Relaxed point defects in Zn2GaPN4 (I-4)

Each is one defect in a periodic cell, named by the atoms that it adds and removes. Nearby atoms may have rearranged, and its site needn't be the most stable one. Unless it was free, the lattice is the bulk crystal's, which may come from another functional.

P in place of one N atom (Ga10N39P11Zn20), loosely relaxed in r2SCAN:
80
Lattice="-4.4714 0 8.479 -8.9427 4.4714 0 -6.707 -6.707 -4.2395" pbc="T T T"
N -7.994 -5.687 -3.065
N -9.871 -3.245 -3.086
N -12.522 -1.276 -3.071
Zn -11.168 -0.004 -2.173
Zn -11.175 -4.494 -2.119
Zn -6.695 -4.45 -2.07
P -13.423 -2.288 -2.131
P -8.976 -2.234 -2.149
N -9.912 -5.779 -1.152
N -12.419 -3.176 -1.159
N -7.998 -3.13 -1.184
N -14.411 -1.382 -1.182
N -9.956 -1.319 -1.179
N -5.448 -1.239 -1.244
N -12.388 1.351 -1.228
Zn -13.224 -0.147 -0.184
Ga -6.802 -2.062 -0.142
Zn -13.414 -4.471 0.011
Zn -8.915 -4.467 0.015
Ga -11.151 -2.273 0
Ga -15.648 -2.244 0.024
Zn -8.992 0.025 -0.015
Zn -4.463 0 -0.011
Ga -11.191 2.244 -0.012
Ga -6.719 2.199 -0.016
Zn -8.957 4.452 0.007
P -5.606 -3.415 1.061
N -3.103 -0.936 1.148
N -5.787 0.981 1.148
N -7.623 3.444 1.138
N -14.724 -3.478 1.176
N -10.242 -3.501 1.174
N -16.623 -1.059 1.211
N -12.044 -1.032 1.171
N -7.665 -0.93 1.161
N -10.288 1 1.158
P -11.172 -4.472 2.135
Zn -13.407 -2.237 2.129
Zn -8.922 -2.247 2.129
P -11.161 -0.012 2.129
P -6.717 0.029 2.123
P -2.202 0.034 2.124
Zn -8.96 2.236 2.116
Zn -17.933 -2.284 2.152
P -15.747 -0.125 2.248
Zn -4.318 -2.074 2.253
N -10.209 -5.401 3.103
N -16.652 -3.588 3.083
N -12.154 -3.551 3.089
N -10.166 -0.922 3.083
N -5.732 -0.856 3.116
N -12.121 0.891 3.126
N -7.701 0.946 3.079
N -10.181 3.569 3.086
N -7.748 -3.603 3.155
N -14.697 -0.999 3.168
Ga -13.401 -4.471 4.238
Zn -11.173 -2.226 4.238
Zn -6.704 -2.231 4.217
Ga -13.42 -0.005 4.227
Ga -8.935 0.016 4.228
Ga -9 -4.496 4.294
Zn -15.694 -2.305 4.281
Ga -4.466 0.043 4.258
Zn -11.158 2.253 4.252
N -9.875 -3.212 5.417
N -12.518 -1.256 5.381
N -8.017 -1.234 5.36
N -14.327 1.253 5.371
N -9.836 1.266 5.382
N -5.386 1.264 5.413
N -12.514 3.221 5.382
P -8.936 -2.205 6.325
Zn -11.194 0.038 6.286
Zn -6.707 -0.002 6.347
P -13.425 2.234 6.343
P -8.934 2.235 6.364
N -12.442 1.308 7.298
N -7.94 1.324 7.319
N -14.404 3.147 7.309

P in place of one N atom (Ga10N39P11Zn20, charge +2, atomic moments summing to 1.5 μB), loosely relaxed in r2SCAN:
80
Lattice="-4.4714 0 8.479 -8.9427 4.4714 0 -6.707 -6.707 -4.2395" pbc="T T T"
N -7.992 -5.688 -3.071
N -9.869 -3.25 -3.079
N -12.517 -1.267 -3.065
Zn -11.162 -0.015 -2.169
Zn -11.179 -4.498 -2.115
Zn -6.705 -4.457 -2.1
P -13.424 -2.28 -2.128
P -8.975 -2.241 -2.144
N -12.429 -3.178 -1.162
N -7.985 -3.14 -1.173
N -14.41 -1.352 -1.167
N -9.953 -1.326 -1.17
N -5.435 -1.237 -1.236
N -12.403 1.371 -1.199
N -9.911 -5.781 -1.149
Ga -6.818 -2.014 -0.196
Zn -13.18 -0.146 -0.222
Zn -8.934 -4.463 0.017
Ga -15.643 -2.256 0.018
Ga -11.163 -2.286 -0.011
Zn -8.994 0.017 -0.017
Zn -4.449 0.017 -0.011
Ga -6.719 2.211 -0.011
Ga -11.166 2.269 -0.005
Zn -8.952 4.459 0.001
P -5.586 -3.395 1.112
N -3.098 -0.93 1.147
N -5.79 0.972 1.141
N -7.628 3.457 1.146
N -14.727 -3.485 1.166
N -10.253 -3.492 1.174
N -16.594 -1.032 1.194
N -12.079 -1.02 1.163
N -7.656 -0.97 1.168
N -10.288 0.997 1.156
P -11.18 -4.474 2.131
Zn -17.937 -2.285 2.147
Zn -13.414 -2.264 2.132
Zn -8.95 -2.253 2.127
P -11.167 -0.011 2.11
P -6.707 0.019 2.111
P -2.193 0.041 2.126
Zn -8.949 2.239 2.117
Zn -4.252 -2.023 2.31
P -15.76 -0.155 2.289
N -10.2 -5.403 3.085
N -16.655 -3.581 3.072
N -12.159 -3.557 3.085
N -7.739 -3.595 3.146
N -10.195 -0.912 3.084
N -5.724 -0.893 3.095
N -12.156 0.893 3.102
N -7.694 0.918 3.07
N -10.179 3.566 3.085
N -14.688 -1.008 3.17
Ga -13.403 -4.473 4.238
Zn -11.186 -2.237 4.235
Zn -6.706 -2.234 4.235
Ga -8.937 0.012 4.222
Zn -6.712 2.231 4.243
Ga -9.005 -4.501 4.291
Zn -15.697 -2.321 4.292
Ga -13.428 -0.022 4.257
Ga -4.46 0.044 4.265
Zn -11.149 2.258 4.254
N -9.872 -3.211 5.41
N -12.507 -1.258 5.396
N -8.018 -1.238 5.362
N -14.339 1.244 5.384
N -9.842 1.258 5.378
N -5.391 1.26 5.405
N -12.516 3.207 5.375
P -8.943 -2.201 6.312
Zn -6.708 0.007 6.35
Zn -11.198 0.057 6.286
P -13.426 2.232 6.35
P -8.934 2.234 6.36
N -12.444 1.308 7.308
N -7.943 1.325 7.314
N -14.403 3.155 7.305

P in place of one N atom (Ga10N39P11Zn20, charge +4), loosely relaxed in r2SCAN:
80
Lattice="-4.4714 0 8.479 -8.9427 4.4714 0 -6.707 -6.707 -4.2395" pbc="T T T"
N -9.887 -3.264 -3.057
N -7.956 -5.672 -3.041
N -12.525 -1.214 -3.04
P -13.159 -2.494 -2.356
Zn -11.087 0.04 -2.197
Zn -11.103 -4.597 -2.144
Zn -6.775 -4.34 -2.129
P -9.001 -2.215 -2.143
N -9.984 -1.3 -1.181
N -5.42 -1.218 -1.239
N -12.349 1.426 -1.225
N -9.883 -5.81 -1.127
N -12.442 -3.153 -1.115
N -8.036 -3.1 -1.144
N -14.786 -0.59 -0.419
Zn -12.852 -0.154 -0.337
Ga -6.813 -1.947 -0.232
Ga -6.704 2.1 -0.064
Zn -8.964 -4.475 0.046
Ga -11.095 -2.289 0.028
Zn -8.986 0.006 -0.004
Zn -4.413 0.013 -0.017
Zn -0.031 -0.007 0.005
Ga -11.116 2.291 -0.005
Ga -15.774 -2.212 0.173
P -5.855 -3.861 0.71
N -3.065 -0.93 1.143
N -7.608 3.44 1.137
N -14.738 -3.46 1.172
N -10.246 -3.499 1.202
N -12.048 -1.041 1.158
N -7.629 -0.992 1.167
N -10.265 0.999 1.155
N -5.77 0.966 1.152
N -16.81 -1.113 1.37
P -11.195 -4.479 2.137
Zn -13.404 -2.254 2.113
Zn -8.954 -2.235 2.141
P -11.159 -0.004 2.104
P -6.687 -0.007 2.115
P -2.165 0.035 2.138
Zn -18.054 -2.356 2.244
Zn -4.291 -2.087 2.199
Zn -8.938 2.204 2.17
P -15.874 -0.216 2.335
N -5.689 -0.951 3.04
N -12.203 0.907 3.029
N -10.243 -5.392 3.131
N -16.659 -3.606 3.1
N -12.174 -3.546 3.079
N -10.2 -0.895 3.093
N -7.664 0.901 3.072
N -10.106 3.588 3.088
N -7.74 -3.567 3.167
N -14.708 -0.99 3.159
Ga -13.391 -4.478 4.231
Zn -15.619 -2.36 4.227
Zn -11.196 -2.223 4.222
Zn -6.694 -2.218 4.227
Ga -13.423 -0.003 4.224
Ga -8.932 0.014 4.219
Zn -11.154 2.248 4.214
Ga -9.052 -4.453 4.275
Ga -4.457 0.001 4.253
Zn -6.744 2.206 4.278
N -8.008 -1.222 5.35
N -9.875 -3.195 5.428
N -12.534 -1.258 5.377
N -14.325 1.256 5.355
N -9.842 1.268 5.363
N -5.379 1.253 5.386
N -12.502 3.182 5.36
Zn -11.193 0.046 6.234
P -8.924 -2.174 6.307
Zn -6.69 0.001 6.339
P -13.416 2.223 6.332
P -8.934 2.224 6.359
N -12.45 1.27 7.288
N -7.928 1.323 7.305
N -14.368 3.158 7.297

P in place of one N atom (Ga10N39P11Zn20, charge -2), loosely relaxed in r2SCAN:
80
Lattice="-4.4714 0 8.479 -8.9427 4.4714 0 -6.707 -6.707 -4.2395" pbc="T T T"
N -8.011 -5.695 -3.072
N -9.878 -3.236 -3.088
N -12.508 -1.264 -2.98
P -8.964 -2.227 -2.162
Zn -11.161 0.006 -2.162
Zn -11.169 -4.487 -2.124
Zn -6.695 -4.462 -2.053
P -13.411 -2.283 -2.099
N -9.922 -5.789 -1.173
N -7.99 -3.116 -1.2
N -14.408 -1.391 -1.169
N -9.945 -1.319 -1.186
N -5.449 -1.268 -1.222
N -12.393 1.341 -1.212
N -12.418 -3.198 -1.141
Ga -6.758 -2.136 -0.084
Zn -13.295 -0.093 -0.124
Zn -8.917 -4.449 -0.021
Ga -11.152 -2.262 -0.007
Ga -15.664 -2.241 0.002
Zn -8.974 0.014 -0.032
Zn -4.469 -0.005 -0.018
Ga -11.193 2.235 -0.011
Ga -6.715 2.197 -0.016
Zn -8.96 4.449 0.019
N -16.688 -1.095 1.078
N -12.025 -1.01 1.148
N -3.119 -0.951 1.137
N -7.645 -0.905 1.135
N -10.267 0.995 1.142
N -5.779 0.99 1.148
N -7.606 3.451 1.144
P -5.753 -3.558 1.209
N -14.735 -3.49 1.164
N -10.26 -3.502 1.164
P -11.197 -4.464 2.136
Zn -13.411 -2.204 2.123
Zn -8.915 -2.23 2.119
P -11.152 -0.004 2.122
P -6.707 0.03 2.117
P -2.213 0.019 2.115
Zn -8.952 2.231 2.109
Zn -17.882 -2.231 2.22
Zn -4.374 -2.131 2.185
P -16.028 -0.389 2.487
N -10.283 -5.388 3.121
N -16.635 -3.649 3.091
N -12.181 -3.528 3.073
N -10.167 -0.922 3.077
N -5.715 -0.834 3.112
N -12.087 0.914 3.119
N -7.702 0.941 3.073
N -10.186 3.545 3.055
N -7.803 -3.478 3.19
N -14.621 -1.047 3.204
Ga -13.407 -4.456 4.235
Zn -11.168 -2.237 4.239
Zn -6.692 -2.214 4.198
Ga -13.401 -0.002 4.198
Ga -8.926 -0.007 4.224
Ga -8.953 -4.555 4.257
Zn -15.751 -2.273 4.269
Ga -4.447 0.039 4.26
Zn -6.716 2.227 4.256
Zn -11.153 2.264 4.26
N -9.871 -3.236 5.42
N -12.501 -1.24 5.386
N -8.016 -1.237 5.385
N -9.83 1.243 5.376
N -14.314 1.258 5.369
N -5.393 1.259 5.403
N -12.497 3.235 5.407
P -8.942 -2.227 6.331
Zn -11.18 0.017 6.307
P -13.413 2.235 6.34
Zn -6.691 -0.015 6.354
P -8.926 2.212 6.359
N -12.433 1.309 7.294
N -7.921 1.304 7.311
N -14.398 3.135 7.316

P in place of one N atom (Ga10N39P11Zn20, charge +1, atomic moments summing to 0.7 μB), loosely relaxed in r2SCAN:
80
Lattice="-4.4714 0 8.479 -8.9427 4.4714 0 -6.707 -6.707 -4.2395" pbc="T T T"
N -7.999 -5.689 -3.069
N -9.882 -3.248 -3.083
N -12.527 -1.265 -3.063
Zn -11.166 -0.007 -2.169
Zn -11.185 -4.496 -2.114
Zn -6.712 -4.452 -2.092
P -13.427 -2.276 -2.122
P -8.985 -2.242 -2.147
N -9.918 -5.784 -1.15
N -12.431 -3.17 -1.153
N -8.003 -3.142 -1.182
N -14.413 -1.351 -1.16
N -9.96 -1.323 -1.174
N -5.452 -1.238 -1.242
N -12.401 1.361 -1.208
Ga -6.822 -2.053 -0.172
Zn -13.177 -0.142 -0.202
Zn -8.934 -4.467 0.016
Ga -15.65 -2.255 0.022
Ga -11.16 -2.277 0
Zn -8.996 0.024 -0.016
Zn -4.465 0.008 -0.012
Ga -6.725 2.21 -0.01
Ga -11.179 2.255 -0.008
Zn -8.958 4.458 0.003
P -5.619 -3.393 1.086
N -3.103 -0.933 1.144
N -5.793 0.979 1.145
N -14.73 -3.482 1.173
N -10.254 -3.498 1.175
N -16.611 -1.047 1.2
N -12.068 -1.02 1.177
N -7.667 -0.947 1.156
N -10.29 0.999 1.163
N -7.632 3.46 1.152
P -11.182 -4.476 2.133
Zn -17.939 -2.287 2.147
Zn -13.417 -2.252 2.135
Zn -8.94 -2.247 2.123
P -11.163 -0.01 2.131
P -6.716 0.017 2.107
P -2.202 0.036 2.124
Zn -8.954 2.233 2.121
Zn -4.256 -2.067 2.284
P -15.763 -0.146 2.271
N -10.206 -5.402 3.093
N -16.66 -3.584 3.077
N -12.163 -3.557 3.087
N -7.744 -3.597 3.147
N -10.18 -0.922 3.084
N -5.727 -0.902 3.086
N -12.133 0.89 3.127
N -7.694 0.922 3.078
N -10.183 3.567 3.086
N -14.7 -1.003 3.173
Ga -13.41 -4.472 4.239
Zn -11.187 -2.232 4.236
Zn -6.711 -2.234 4.236
Ga -13.425 -0.013 4.245
Ga -8.939 0.012 4.228
Zn -6.715 2.229 4.248
Ga -9.008 -4.494 4.294
Zn -15.705 -2.313 4.287
Ga -4.471 0.035 4.255
Zn -11.154 2.255 4.26
N -9.881 -3.21 5.415
N -12.522 -1.26 5.39
N -8.022 -1.237 5.363
N -14.338 1.247 5.379
N -9.843 1.262 5.382
N -5.392 1.256 5.406
N -12.521 3.214 5.378
P -8.947 -2.201 6.322
Zn -11.201 0.046 6.29
P -13.43 2.234 6.346
Zn -6.715 0.004 6.352
P -8.938 2.232 6.364
N -12.448 1.313 7.305
N -7.947 1.324 7.32
N -14.408 3.152 7.307

P in place of one N atom (Ga10N39P11Zn20, charge +3, atomic moments summing to 0.7 μB), loosely relaxed in r2SCAN:
80
Lattice="-4.4714 0 8.479 -8.9427 4.4714 0 -6.707 -6.707 -4.2395" pbc="T T T"
N -7.953 -5.664 -3.065
N -12.513 -1.284 -3.059
N -9.813 -3.286 -3.023
Zn -11.142 -0.047 -2.162
Zn -11.173 -4.523 -2.115
Zn -6.673 -4.443 -2.11
P -13.43 -2.302 -2.142
P -8.921 -2.26 -2.104
N -12.439 -3.217 -1.188
N -14.414 -1.366 -1.192
N -9.92 -1.351 -1.157
N -5.413 -1.273 -1.198
N -12.385 1.361 -1.246
N -9.889 -5.784 -1.136
N -7.905 -3.144 -1.113
Zn -13.189 -0.155 -0.319
Ga -11.144 -2.354 -0.063
Ga -6.73 -2.035 -0.11
Ga -11.179 2.282 -0.054
Zn -8.89 -4.469 0.043
Ga -15.612 -2.247 0.01
Zn -8.982 -0.005 -0.003
Zn -4.457 0.052 -0.039
Ga -6.733 2.204 -0.012
N -12.095 -1.12 1.053
N -3.05 -0.865 1.09
N -10.351 0.997 1.118
N -5.806 0.96 1.147
N -7.641 3.448 1.131
N -12.105 -5.417 1.18
N -14.744 -3.499 1.156
N -10.23 -3.498 1.18
N -16.5 -0.984 1.188
N -7.634 -1.014 1.208
P -14.024 0.89 1.517
P -11.257 -0.053 1.97
P -11.169 -4.465 2.141
Zn -13.417 -2.316 2.125
Zn -8.958 -2.264 2.128
P -6.74 0.045 2.137
P -2.158 0.074 2.113
Zn -8.978 2.238 2.083
Zn -17.899 -2.25 2.176
Zn -4.299 -1.627 2.289
P -15.692 -0.197 2.359
N -12.635 0.801 2.708
N -7.756 0.941 3.049
N -10.184 -5.399 3.084
N -16.664 -3.585 3.079
N -12.147 -3.554 3.093
N -7.691 -3.603 3.148
N -10.345 -0.819 3.081
N -10.171 3.565 3.071
N -5.775 -0.811 3.179
N -14.711 -1.128 3.255
Ga -13.387 -4.475 4.237
Zn -11.191 -2.238 4.229
Ga -8.994 0.032 4.195
Zn -6.731 2.221 4.235
Ga -8.978 -4.507 4.29
Zn -6.714 -2.226 4.257
Ga -13.49 -0.087 4.315
Ga -4.452 0.095 4.321
Zn -11.092 2.404 4.349
Zn -15.7 -2.405 4.372
N -8.056 -1.209 5.336
N -9.863 -3.203 5.382
N -12.477 -1.263 5.417
N -14.337 1.243 5.386
N -9.878 1.258 5.383
N -12.518 3.216 5.381
P -8.933 -2.207 6.294
Zn -11.194 0.038 6.321
Zn -6.723 0.016 6.328
P -13.429 2.227 6.357
P -8.943 2.237 6.363
N -12.456 1.301 7.317
N -7.944 1.336 7.309
N -14.405 3.17 7.284
Zn -13.417 4.462 8.469
